Relaxed structures from a DFT study of interstitial O near the interface of amorphous Al2O3 on bixbyite In2O3(001)

They can include metastable forms and reference structures, such as a clean host or a free molecule. Learned potentials proposed many of the starting structures, and made any amorphous part.

A periodic cell (Al44In48O139, charge +1, net moment 1 μB), relaxed in r2SCAN:
231
Lattice="10.1571 0 0 0 10.1571 0 0 0 26.5713" pbc="T T T"
O 7.09 1.124 0.033
O 6.499 4.09 0.038
O 9.622 3.123 0.073
O 1.948 4.488 0.207
O 3.946 9.461 0.304
In 0.353 9.552 0.833
In 2.785 7.716 0.882
In 7.797 2.822 1.089
In 0.106 4.955 1.072
In 7.609 7.782 1.101
In 5.318 0.591 1.229
In 2.711 2.789 1.202
In 5.354 5.457 1.24
O 0.338 1.205 1.919
O 1.199 6.457 2.105
O 6.315 9.112 2.145
O 4.218 4.041 2.193
O 4.026 6.786 2.338
O 1.807 9.089 2.343
O 9.285 1.518 2.381
O 9.097 8.815 2.408
O 3.673 1.357 2.516
O 8.73 4.195 2.497
O 6.797 6.385 2.496
O 6.544 1.771 2.615
O 1.386 3.712 2.683
In 2.67 5.289 3.318
In 7.75 0.108 3.405
In 0.484 7.795 3.614
In 5.495 7.781 3.674
In 4.909 2.708 3.758
In 2.644 0.182 3.944
In 10.045 2.943 3.894
In 7.755 5.294 4.066
O 3.981 8.757 4.74
O 1.345 1.759 4.845
O 6.432 3.712 4.815
O 9.087 6.886 4.773
O 8.731 1.33 4.858
O 3.654 4.169 4.893
O 1.711 6.4 4.867
O 6.747 9.206 4.888
O 4.082 1.36 5.249
O 6.298 6.473 5.23
O 1.233 9.166 5.154
O 9.137 4.147 5.347
In 0.146 0.525 6.227
In 2.695 2.73 6.246
In 5.201 4.933 6.249
In 2.657 7.821 6.207
In 7.734 7.809 6.239
In 5.183 9.998 6.233
In 7.725 2.726 6.256
In 0.152 5.679 6.254
O 6.303 1.392 7.184
O 1.255 4.091 7.181
O 4.077 6.476 7.184
O 9.172 9.154 7.169
O 3.611 9.237 7.538
O 1.703 1.309 7.578
O 9.097 1.762 7.621
O 6.772 4.165 7.56
O 8.712 6.404 7.557
O 1.327 6.877 7.648
O 6.386 8.784 7.629
O 4.012 3.695 7.673
In 7.736 0.196 8.413
In 2.666 5.277 8.438
In 0.486 2.737 8.76
In 5.55 2.736 8.8
In 4.845 7.818 8.763
In 9.933 7.825 8.784
In 2.656 0.192 9.118
In 7.756 5.274 9.104
O 6.404 6.85 9.832
O 6.776 1.309 9.938
O 3.997 1.753 9.923
O 9.099 3.688 9.856
O 1.317 8.786 9.893
O 8.707 9.243 9.936
O 1.698 4.151 9.97
O 3.621 6.408 9.957
O 1.23 1.391 10.349
O 6.359 4.089 10.306
O 9.183 6.459 10.328
O 4.074 9.175 10.311
In 5.178 0.55 11.334
In 2.666 2.699 11.349
In 7.777 2.731 11.285
In 0.128 4.899 11.304
In 5.238 5.628 11.286
In 2.67 7.842 11.308
In 7.712 7.815 11.288
In 0.109 10.023 11.319
O 4.128 4.049 12.155
O 6.269 9.15 12.231
O 1.226 6.447 12.33
O 9.163 1.39 12.376
O 6.41 1.831 12.629
O 8.746 4.136 12.633
O 6.795 6.38 12.603
O 9.084 8.786 12.643
O 1.344 3.665 12.743
O 4.02 6.89 12.678
O 1.672 9.209 12.66
O 3.615 1.314 12.835
In 7.656 0.145 13.438
In 2.725 5.283 13.374
In 0.39 7.751 13.796
In 4.917 2.745 13.859
In 9.988 2.737 13.921
In 5.509 7.75 13.935
In 7.868 5.32 14.149
In 2.567 0.069 14.283
O 3.816 4.254 14.799
O 8.915 6.991 14.87
O 6.973 8.964 14.888
O 4.155 9.037 15.001
O 1.066 1.416 15.071
O 6.72 3.572 15.077
O 8.684 1.128 15.197
O 5.81 1.236 15.191
O 6.101 6.148 15.25
O 2.134 6.288 15.233
O 9.342 4.174 15.334
O 1.11 8.904 15.44
Al 7.256 2.004 15.781
Al 8 8.08 15.948
Al 4.788 0.132 16.082
Al 10.138 0.174 16.085
O 3.355 1.167 16.251
Al 6.033 4.739 16.25
Al 3.062 4.931 16.272
O 1.608 3.871 16.415
Al 1.689 7.318 16.646
Al 1.923 2.088 16.713
Al 0.065 4.779 16.718
O 9.14 9.062 16.922
O 4.638 4.083 17.105
O 0.132 6.511 17.196
O 7.47 4.868 17.383
O 7.066 7.595 17.354
O 0.64 1.072 17.517
O 7.315 2.054 17.548
O 2.881 6.131 17.62
O 5.587 9.891 17.578
O 1.477 8.51 18.011
O 9.776 3.935 18.315
Al 9.88 8.112 18.345
Al 8.014 3.468 18.401
Al 7.592 6.309 18.393
O 2.466 2.759 18.458
Al 4.183 3.186 18.541
Al 5.868 8.293 18.566
Al 6.538 0.801 18.7
O 4.162 7.996 18.982
Al 0.773 0.674 19.246
Al 1.105 3.558 19.345
Al 2.607 8.699 19.342
O 5.039 1.81 19.377
Al 3.424 6.23 19.365
O 6.212 6.577 19.397
O 8.905 6.931 19.439
O 4.298 4.553 19.638
O 6.835 9.395 19.591
O 9.759 9.505 19.603
O 6.944 3.893 19.713
O 2.476 0.251 19.753
O 7.75 1.433 20.033
O 0.314 2.154 20.142
O 1.896 4.813 20.293
O 2.122 7.284 20.265
Al 5.948 5.286 20.584
Al 8.253 9.801 20.644
Al 3.945 0.997 20.75
Al 6.482 2.542 20.89
O 4.305 6.242 21.2
Al 8.567 6.754 21.234
Al 3.674 4.228 21.4
Al 9.24 2.23 21.497
O 3.107 2.454 21.5
Al 1.659 6.139 21.602
O 5.552 1.187 21.716
O 7.312 5.649 21.737
O 5.442 3.916 21.776
O 7.905 8.342 21.788
O 3.753 9.472 21.758
O 9.171 0.509 22.005
O 10.052 6.09 21.979
O 7.751 2.913 22.088
Al 4.004 7.7 22.165
O 0.136 3.36 22.439
O 2.501 4.655 22.723
Al 1.81 2.831 22.773
O 2.413 7.316 22.826
O 1.503 0.951 22.933
Al 6.948 4.204 23.054
Al 2.952 10.143 23.176
Al 6.959 8.25 23.326
Al 0.017 0.053 23.369
Al 9.945 4.905 23.358
Al 5.765 1.153 23.454
O 5.233 7.699 23.47
O 0.133 8.545 23.919
O 6.915 9.978 23.999
O 4.134 0.912 24.096
O 6.206 2.681 24.166
O 8.441 4.607 24.171
O 6.117 5.327 24.166
O 7.953 7.283 24.394
O 0.806 5.881 24.535
Al 1.786 7.687 24.482
O 1.594 3.159 24.552
O 2.539 9.318 24.63
O 9.52 1.016 24.774
Al 4.839 6.343 24.84
Al 2.304 4.839 25.066
O 4.082 4.568 25.255
Al 7.477 5.716 25.268
Al 9.481 7.616 25.285
Al 7.97 0.313 25.367
O 3.156 6.798 25.413
Al 5.266 3.296 25.503
Al 0.487 2.215 25.557
Al 3.297 0.46 25.701
O 0.93 7.921 26.241
O 8.672 9.054 26.231
O 6.011 6.74 26.263
O 1.696 1.145 26.399
O 4.301 2.014 26.42
O 8.786 6.289 26.539

A periodic cell (Al44In48O139, charge +1, net moment 1 μB), relaxed in r2SCAN:
231
Lattice="10.1571 0 0 0 10.1571 0 0 0 26.5713" pbc="T T T"
O 6.714 4.118 0.059
O 2.122 4.593 0.178
O 3.637 9.291 0.551
In 0.15 4.907 0.99
In 2.505 7.452 0.952
In 0.249 9.783 1.064
In 2.758 2.745 1.16
In 7.978 2.699 1.171
In 5.309 5.367 1.181
In 7.606 7.717 1.168
In 5.353 0.535 1.273
O 9.346 1.204 2.077
O 6.309 9.067 2.146
O 4.267 3.924 2.192
O 1.127 6.334 2.168
O 3.965 6.672 2.309
O 1.728 9.055 2.391
O 3.707 1.257 2.52
O 8.822 4.136 2.479
O 6.758 6.279 2.5
O 9.086 8.625 2.459
O 6.571 1.716 2.602
O 1.417 3.569 2.583
In 7.863 0.082 3.35
In 2.673 5.152 3.337
In 10.029 2.655 3.684
In 0.479 7.722 3.678
In 5.512 7.697 3.664
In 4.95 2.617 3.766
In 2.683 0.095 3.964
In 7.804 5.196 4.046
O 4.012 8.671 4.738
O 1.387 1.671 4.807
O 6.468 3.641 4.813
O 9.106 6.779 4.801
O 6.8 9.149 4.843
O 8.78 1.249 4.857
O 3.684 4.082 4.89
O 1.742 6.312 4.866
O 9.234 4.003 5.244
O 6.332 6.401 5.225
O 1.267 9.082 5.198
O 4.115 1.286 5.259
In 0.178 0.47 6.226
In 2.711 2.662 6.233
In 7.801 2.674 6.231
In 5.241 4.868 6.242
In 0.167 5.555 6.234
In 2.686 7.743 6.217
In 7.762 7.75 6.218
In 5.245 9.932 6.208
O 6.354 1.341 7.167
O 1.292 4.02 7.197
O 4.115 6.412 7.19
O 9.196 9.098 7.166
O 3.651 9.184 7.532
O 1.731 1.257 7.574
O 9.137 1.709 7.634
O 6.821 4.106 7.552
O 8.744 6.338 7.55
O 1.348 6.795 7.641
O 6.422 8.728 7.619
O 4.044 3.638 7.66
In 7.765 0.151 8.402
In 2.701 5.224 8.437
In 0.509 2.692 8.766
In 5.591 2.69 8.778
In 4.87 7.781 8.755
In 9.963 7.773 8.763
In 2.693 0.156 9.106
In 7.776 5.241 9.098
O 6.428 6.824 9.836
O 6.808 1.278 9.935
O 4.022 1.736 9.928
O 9.128 3.663 9.867
O 1.339 8.755 9.88
O 8.735 9.207 9.931
O 1.721 4.124 9.982
O 3.642 6.379 9.963
O 1.262 1.361 10.349
O 6.372 4.065 10.304
O 9.201 6.434 10.329
O 4.1 9.152 10.311
In 5.199 0.54 11.325
In 2.681 2.687 11.349
In 7.798 2.72 11.28
In 0.149 4.886 11.306
In 5.262 5.617 11.288
In 2.686 7.827 11.299
In 7.734 7.797 11.283
In 0.125 10.001 11.303
O 4.136 4.053 12.174
O 6.289 9.146 12.226
O 1.238 6.444 12.337
O 9.193 1.386 12.375
O 6.425 1.83 12.622
O 6.808 6.38 12.613
O 9.1 8.776 12.645
O 8.763 4.136 12.652
O 4.032 6.896 12.686
O 1.686 9.204 12.659
O 3.621 1.331 12.849
O 1.371 3.666 12.766
In 7.683 0.154 13.419
In 2.735 5.295 13.389
In 4.929 2.784 13.833
In 0.409 7.753 13.806
In 9.988 2.761 13.932
In 5.504 7.786 13.93
In 7.886 5.343 14.164
In 2.539 0.105 14.275
O 3.893 4.353 14.833
O 8.93 7.011 14.901
O 6.969 9.004 14.873
O 4.143 9.104 15.008
O 1.065 1.46 15.106
O 6.72 3.619 15.057
O 8.675 1.163 15.195
O 5.789 1.31 15.184
O 2.1 6.333 15.239
O 6.124 6.211 15.269
O 9.356 4.194 15.376
O 1.097 8.951 15.441
Al 7.252 2.051 15.773
Al 7.979 8.108 15.934
Al 4.753 0.227 16.068
Al 10.123 0.218 16.102
Al 5.984 4.766 16.217
O 3.333 1.241 16.326
Al 3.08 5.01 16.291
O 1.634 3.944 16.451
Al 1.697 7.388 16.652
Al 1.891 2.152 16.762
Al 0.073 4.824 16.758
O 9.11 9.097 16.917
O 4.622 4.136 17.158
O 0.165 6.553 17.254
O 7.441 4.909 17.361
O 7.029 7.667 17.351
O 0.584 1.143 17.549
O 7.312 2.13 17.541
O 5.622 10.007 17.523
O 3.014 6.282 17.591
O 1.419 8.598 17.99
Al 9.824 8.145 18.331
Al 7.998 3.537 18.41
O 9.772 4.007 18.38
Al 7.437 6.334 18.375
O 2.393 2.842 18.536
Al 5.85 8.458 18.475
Al 4.118 3.254 18.583
Al 6.513 0.899 18.692
O 4.165 8.245 18.959
O 5.927 6.532 19.237
Al 0.705 0.743 19.282
Al 3.768 6.439 19.286
Al 2.553 8.785 19.296
O 4.986 1.864 19.368
O 8.744 6.971 19.431
Al 1.066 3.613 19.478
O 6.807 9.458 19.572
O 9.714 9.539 19.623
O 6.896 3.98 19.706
O 4.172 4.607 19.707
O 2.402 0.311 19.771
O 7.689 1.496 20.011
O 2.16 7.28 20.123
O 0.25 2.205 20.227
Al 5.863 5.316 20.598
Al 8.205 9.9 20.639
Al 3.907 1.037 20.747
O 1.784 4.735 20.656
Al 6.482 2.603 20.89
O 4.349 6.367 21.194
Al 8.458 6.829 21.232
Al 1.501 6.332 21.444
O 3.061 2.443 21.525
Al 3.588 4.238 21.484
O 5.54 1.228 21.693
Al 9.284 2.322 21.651
O 3.696 9.505 21.747
O 5.406 3.951 21.777
O 7.17 5.777 21.751
O 7.871 8.433 21.785
O 9.104 0.581 22.04
O 9.946 6.167 21.962
O 7.762 3.052 22.064
Al 3.955 7.755 22.171
O 0.19 3.398 22.637
O 2.324 7.309 22.746
Al 1.891 2.805 22.933
O 1.433 0.933 22.961
Al 6.816 4.257 23.074
O 2.819 4.462 23.088
Al 2.888 10.15 23.17
Al 6.964 8.362 23.326
Al 10.103 0.056 23.392
Al 5.687 1.196 23.428
Al 9.876 4.984 23.39
O 5.223 7.857 23.457
O 0.056 8.544 23.939
O 6.881 10.064 23.987
O 4.047 0.968 24.051
O 6.174 2.728 24.113
O 8.304 4.731 24.126
O 5.883 5.376 24.266
O 0.869 5.811 24.491
O 7.841 7.352 24.454
Al 1.71 7.614 24.475
O 2.548 9.242 24.6
O 1.743 3 24.712
O 9.481 1.026 24.795
Al 2.48 4.769 24.95
Al 4.932 6.77 24.895
O 3.194 6.692 25.296
Al 7.894 0.399 25.383
Al 7.409 5.695 25.378
Al 9.368 7.765 25.381
Al 0.516 2.137 25.593
O 4.295 4.36 25.607
Al 3.342 0.347 25.692
Al 5.554 3.008 25.725
O 4.793 9.343 26.118
O 6.044 6.776 26.336
O 0.856 7.976 26.261
O 8.565 9.175 26.318
O 6.902 1.407 26.404
O 1.639 1.052 26.538
O 4.288 1.857 26.47
O 9.673 3.184 26.541
O 8.789 6.322 26.528

A periodic cell (Al44In48O139, charge +2), relaxed in r2SCAN:
231
Lattice="10.1571 0 0 0 10.1571 0 0 0 26.5713" pbc="T T T"
O 9.696 3.221 0.009
O 6.638 4.133 0.002
O 2.176 4.485 0.124
O 3.936 9.351 0.275
In 2.71 7.677 0.902
In 0.197 4.944 1.023
In 0.333 9.64 0.97
In 7.868 2.805 1.119
In 2.728 2.712 1.226
In 5.323 5.414 1.194
In 7.651 7.725 1.17
In 5.283 0.509 1.258
O 9.019 1.041 1.64
O 1.242 6.412 2.064
O 6.343 9.076 2.132
O 4.276 3.961 2.175
O 0.159 1.291 2.294
O 4.036 6.747 2.311
O 1.822 9.04 2.374
O 3.676 1.287 2.534
O 8.826 4.127 2.485
O 6.797 6.294 2.485
O 9.138 8.662 2.451
O 6.526 1.737 2.579
O 1.454 3.719 2.611
In 7.821 0.1 3.345
In 2.744 5.248 3.323
In 0.529 7.74 3.64
In 5.538 7.734 3.672
In 4.956 2.659 3.764
In 10.114 2.827 3.803
In 2.671 0.135 3.978
In 7.817 5.234 4.052
O 4.028 8.712 4.738
O 8.796 1.312 4.772
O 6.487 3.678 4.804
O 1.763 6.36 4.849
O 9.136 6.818 4.781
O 6.81 9.181 4.85
O 1.427 1.743 4.864
O 3.712 4.134 4.888
O 6.354 6.438 5.218
O 1.273 9.124 5.178
O 4.137 1.324 5.255
O 9.229 4.075 5.292
In 0.188 0.511 6.209
In 7.794 2.694 6.218
In 5.261 4.907 6.245
In 0.193 5.618 6.245
In 2.704 7.787 6.214
In 7.787 7.784 6.215
In 5.249 9.964 6.213
In 2.753 2.7 6.258
O 6.365 1.367 7.165
O 1.311 4.065 7.194
O 4.129 6.448 7.185
O 9.214 9.136 7.157
O 6.835 4.135 7.547
O 3.664 9.217 7.534
O 1.744 1.287 7.583
O 9.147 1.741 7.599
O 8.76 6.379 7.551
O 1.368 6.843 7.637
O 6.438 8.755 7.615
O 4.067 3.677 7.671
In 7.782 0.178 8.395
In 2.714 5.258 8.437
In 0.524 2.719 8.755
In 5.607 2.716 8.781
In 4.889 7.808 8.754
In 9.975 7.806 8.765
In 2.702 0.181 9.109
In 7.794 5.263 9.093
O 6.442 6.843 9.836
O 6.825 1.298 9.929
O 4.039 1.756 9.926
O 9.142 3.679 9.858
O 1.351 8.778 9.883
O 8.746 9.23 9.929
O 1.737 4.146 9.979
O 3.66 6.402 9.959
O 6.392 4.084 10.303
O 9.215 6.453 10.327
O 4.112 9.17 10.31
O 1.271 1.385 10.351
In 5.214 0.554 11.317
In 2.694 2.703 11.344
In 7.816 2.733 11.273
In 0.167 4.901 11.3
In 5.271 5.628 11.28
In 2.699 7.842 11.294
In 7.748 7.81 11.278
In 0.141 10.019 11.303
O 4.151 4.064 12.175
O 6.302 9.156 12.223
O 1.256 6.455 12.33
O 9.207 1.397 12.373
O 6.442 1.838 12.614
O 8.783 4.144 12.643
O 6.815 6.389 12.617
O 9.112 8.784 12.643
O 4.043 6.905 12.678
O 1.696 9.215 12.657
O 3.634 1.341 12.846
O 1.39 3.679 12.77
In 7.697 0.165 13.411
In 2.753 5.305 13.388
In 4.943 2.785 13.822
In 0.426 7.759 13.796
In 10.009 2.762 13.923
In 5.509 7.799 13.912
In 7.899 5.334 14.155
In 2.551 0.111 14.27
O 3.948 4.389 14.837
O 8.933 7.016 14.887
O 6.983 8.998 14.864
O 6.726 3.61 15.047
O 4.152 9.101 15
O 1.07 1.452 15.101
O 8.684 1.152 15.191
O 5.807 1.295 15.173
O 2.098 6.321 15.233
O 6.141 6.213 15.263
O 9.36 4.191 15.366
O 1.103 8.941 15.441
Al 7.265 2.043 15.77
Al 7.983 8.102 15.936
Al 4.761 0.223 16.062
Al 10.127 0.205 16.096
Al 5.965 4.75 16.198
O 3.346 1.243 16.31
Al 3.084 5.002 16.29
O 1.642 3.929 16.437
Al 1.696 7.382 16.644
Al 1.895 2.136 16.757
Al 0.081 4.809 16.751
O 9.109 9.085 16.918
O 4.62 4.114 17.158
O 0.157 6.541 17.235
O 7.426 4.892 17.348
O 7.014 7.647 17.336
O 0.591 1.121 17.541
O 7.321 2.11 17.539
O 5.623 9.997 17.517
O 3.014 6.271 17.584
O 1.413 8.577 17.992
Al 9.819 8.125 18.331
Al 7.994 3.53 18.397
O 9.771 3.991 18.364
Al 7.423 6.315 18.364
O 2.393 2.818 18.525
Al 5.841 8.444 18.466
Al 4.118 3.228 18.579
Al 6.528 0.876 18.687
O 4.162 8.228 18.954
O 5.916 6.505 19.229
Al 0.703 0.709 19.271
Al 3.771 6.421 19.281
Al 2.549 8.758 19.297
O 4.999 1.848 19.382
O 8.731 6.946 19.42
Al 1.057 3.582 19.463
O 6.811 9.431 19.559
O 9.711 9.509 19.623
O 6.898 3.951 19.704
O 4.165 4.584 19.699
O 2.403 0.285 19.767
O 7.692 1.464 20.024
O 2.162 7.249 20.119
O 0.24 2.172 20.205
O 1.775 4.703 20.639
Al 5.851 5.283 20.589
Al 8.199 9.859 20.642
Al 3.9 1 20.747
Al 6.448 2.561 20.877
O 4.351 6.343 21.191
Al 8.442 6.8 21.223
Al 1.49 6.298 21.432
O 3.05 2.409 21.519
Al 3.571 4.205 21.463
Al 9.24 2.275 21.604
O 5.521 1.188 21.708
O 7.165 5.729 21.747
O 5.386 3.916 21.764
O 7.839 8.394 21.781
O 3.687 9.472 21.75
O 9.931 6.137 21.948
O 9.098 0.542 22.038
O 7.724 2.99 22.067
Al 3.941 7.723 22.171
O 0.146 3.368 22.586
O 2.309 7.269 22.74
Al 1.838 2.772 22.884
O 1.433 0.907 22.954
Al 6.804 4.197 23.056
O 2.778 4.443 23.053
Al 2.891 10.126 23.173
Al 6.941 8.319 23.331
Al 10.095 0.038 23.397
Al 5.697 1.15 23.443
Al 9.842 4.944 23.362
O 5.194 7.807 23.482
O 0.04 8.516 23.923
O 6.882 10.017 24.002
O 4.083 0.865 24.109
O 6.123 2.708 24.117
O 8.281 4.676 24.121
O 5.872 5.324 24.224
O 7.843 7.283 24.415
O 0.827 5.776 24.483
Al 1.694 7.601 24.46
O 2.508 9.224 24.59
O 1.684 2.983 24.662
O 9.463 1.012 24.806
Al 2.417 4.737 24.881
Al 4.868 6.653 24.872
O 3.144 6.7 25.293
Al 9.364 7.708 25.346
Al 7.89 0.359 25.409
Al 7.399 5.684 25.352
Al 0.487 2.135 25.597
O 4.215 4.444 25.555
Al 3.241 0.361 25.711
Al 5.419 3.06 25.675
O 0.869 7.941 26.246
O 6.003 6.786 26.288
O 8.562 9.097 26.275
O 6.866 1.329 26.428
O 1.625 1.016 26.483
O 4.242 1.895 26.454
O 8.775 6.29 26.523

A periodic cell (Al44In48O139, charge +2), relaxed in r2SCAN:
231
Lattice="10.1571 0 0 0 10.1571 0 0 0 26.5713" pbc="T T T"
O 6.744 4.132 0.063
O 2.236 4.561 0.12
O 3.793 9.283 0.411
In 0.224 4.888 0.964
In 2.498 7.469 0.964
In 0.256 9.783 1.059
In 2.785 2.741 1.152
In 8.029 2.708 1.186
In 5.346 5.376 1.24
In 7.653 7.718 1.219
In 5.354 0.549 1.298
O 9.371 1.211 2.059
O 6.315 9.078 2.122
O 4.303 3.906 2.171
O 1.145 6.331 2.152
O 3.98 6.683 2.31
O 1.775 9.059 2.353
O 3.712 1.251 2.496
O 8.86 4.149 2.472
O 6.785 6.289 2.527
O 9.118 8.646 2.476
O 6.592 1.729 2.588
O 1.439 3.584 2.551
In 2.691 5.158 3.346
In 7.883 0.099 3.362
In 10.06 2.676 3.693
In 0.504 7.721 3.685
In 5.532 7.71 3.689
In 4.974 2.626 3.779
In 2.699 0.102 3.973
In 7.836 5.199 4.065
O 4.023 8.681 4.736
O 8.806 1.268 4.847
O 1.413 1.684 4.796
O 6.494 3.65 4.808
O 9.126 6.789 4.8
O 6.814 9.157 4.831
O 3.707 4.086 4.877
O 1.759 6.321 4.859
O 4.133 1.291 5.242
O 9.261 4.011 5.245
O 6.352 6.408 5.231
O 1.281 9.093 5.179
In 0.196 0.478 6.231
In 2.729 2.669 6.241
In 7.82 2.684 6.243
In 0.183 5.565 6.249
In 2.701 7.752 6.226
In 7.78 7.757 6.229
In 5.259 9.943 6.219
In 5.262 4.878 6.254
O 6.369 1.35 7.16
O 1.311 4.026 7.194
O 4.128 6.42 7.187
O 9.213 9.105 7.16
O 8.758 6.342 7.55
O 3.663 9.196 7.527
O 1.748 1.262 7.566
O 9.155 1.714 7.629
O 6.838 4.113 7.551
O 1.361 6.805 7.637
O 6.434 8.736 7.614
O 4.062 3.645 7.652
In 7.779 0.159 8.408
In 2.715 5.229 8.445
In 0.522 2.699 8.773
In 5.602 2.695 8.786
In 4.883 7.789 8.763
In 9.975 7.778 8.773
In 2.701 0.162 9.113
In 7.788 5.246 9.107
O 6.439 6.829 9.832
O 6.816 1.283 9.932
O 4.029 1.742 9.926
O 9.136 3.665 9.867
O 1.349 8.761 9.88
O 8.745 9.21 9.929
O 1.73 4.128 9.982
O 3.653 6.386 9.961
O 1.269 1.364 10.346
O 6.379 4.069 10.303
O 9.212 6.438 10.329
O 4.107 9.156 10.309
In 5.205 0.544 11.328
In 7.806 2.723 11.285
In 0.157 4.889 11.312
In 5.269 5.619 11.291
In 2.691 7.831 11.304
In 7.741 7.8 11.286
In 0.131 10.005 11.309
In 2.687 2.69 11.354
O 4.141 4.056 12.178
O 6.293 9.147 12.224
O 1.244 6.447 12.34
O 9.198 1.387 12.377
O 6.429 1.83 12.621
O 6.813 6.381 12.609
O 9.103 8.778 12.646
O 8.77 4.138 12.651
O 4.036 6.899 12.684
O 1.685 9.205 12.662
O 3.622 1.332 12.848
O 1.378 3.669 12.772
In 7.686 0.153 13.421
In 2.742 5.301 13.395
In 4.931 2.785 13.831
In 0.406 7.752 13.811
In 9.992 2.761 13.933
In 5.505 7.793 13.927
In 7.888 5.343 14.163
In 2.536 0.105 14.276
O 3.918 4.377 14.843
O 8.929 7.009 14.906
O 6.965 9.007 14.877
O 6.713 3.62 15.046
O 4.138 9.105 15.007
O 1.06 1.452 15.11
O 8.672 1.16 15.198
O 5.785 1.311 15.185
O 2.09 6.327 15.248
O 6.135 6.226 15.267
O 9.347 4.186 15.379
O 1.093 8.943 15.454
Al 7.249 2.055 15.766
Al 7.963 8.097 15.938
Al 4.747 0.228 16.065
Al 10.111 0.209 16.105
Al 5.955 4.768 16.191
O 3.332 1.246 16.331
Al 3.069 5.013 16.295
O 1.628 3.938 16.455
Al 1.683 7.391 16.657
Al 1.881 2.143 16.758
Al 0.066 4.821 16.755
O 9.097 9.086 16.924
O 4.611 4.141 17.163
O 0.152 6.547 17.263
O 7.412 4.906 17.354
O 7.008 7.666 17.362
O 7.3 2.127 17.537
O 5.601 10.002 17.529
O 0.574 1.135 17.552
O 2.998 6.278 17.604
O 1.405 8.584 18.014
Al 9.809 8.126 18.333
Al 7.978 3.542 18.396
O 9.754 3.997 18.375
Al 7.407 6.324 18.374
O 2.382 2.829 18.541
Al 5.827 8.456 18.48
Al 4.104 3.247 18.572
Al 6.513 0.888 18.677
O 4.147 8.234 18.982
Al 0.695 0.729 19.278
Al 3.752 6.43 19.288
O 5.908 6.526 19.259
Al 2.533 8.767 19.324
O 4.988 1.872 19.374
O 8.718 6.941 19.441
Al 1.044 3.601 19.462
O 6.792 9.451 19.575
O 9.704 9.525 19.631
O 6.885 3.984 19.71
O 4.156 4.595 19.709
O 2.393 0.302 19.781
O 7.686 1.486 20.003
O 0.246 2.193 20.237
O 2.147 7.267 20.168
Al 5.837 5.301 20.602
Al 8.193 9.883 20.629
Al 3.892 1.03 20.729
O 1.751 4.714 20.655
Al 6.458 2.582 20.855
O 4.322 6.329 21.221
Al 8.425 6.793 21.232
O 3.05 2.434 21.534
Al 3.561 4.241 21.467
Al 1.478 6.298 21.475
Al 9.258 2.304 21.634
O 5.526 1.204 21.675
O 3.679 9.472 21.748
O 5.38 3.928 21.787
O 7.115 5.77 21.806
O 7.865 8.407 21.78
O 9.069 0.568 22.047
O 7.742 3.045 22.033
O 9.908 6.139 21.991
Al 3.926 7.72 22.191
O 0.129 3.38 22.682
O 2.297 7.288 22.793
O 1.402 0.927 22.942
Al 1.851 2.805 22.898
Al 6.782 4.199 23.041
O 2.752 4.491 23.052
Al 2.862 10.151 23.139
Al 6.963 8.345 23.305
Al 10.079 0.043 23.384
Al 5.686 1.163 23.4
Al 9.801 4.973 23.419
O 5.221 7.864 23.468
O 0 8.527 23.947
O 4.045 0.945 24.032
O 6.885 10.047 23.982
O 6.226 2.683 24.087
O 8.176 4.759 24.135
O 5.544 5.279 24.44
O 0.83 5.785 24.522
O 7.764 7.328 24.485
Al 1.657 7.635 24.498
O 2.495 9.267 24.588
O 1.786 2.975 24.688
O 9.488 1.012 24.808
Al 2.465 4.777 24.888
Al 4.847 7.305 25.148
O 4.593 4.443 25.27
Al 7.891 0.397 25.375
O 3.162 6.773 25.402
Al 9.317 7.763 25.395
Al 7.356 5.693 25.459
Al 3.31 0.38 25.648
Al 0.544 2.128 25.57
Al 5.685 2.924 25.728
O 4.819 9.112 25.876
O 0.819 8 26.273
O 8.531 9.177 26.328
O 6.901 1.435 26.389
O 4.332 1.851 26.426
O 6.057 6.781 26.397
O 1.681 1.05 26.525
O 9.704 3.192 26.509
O 8.782 6.319 26.539
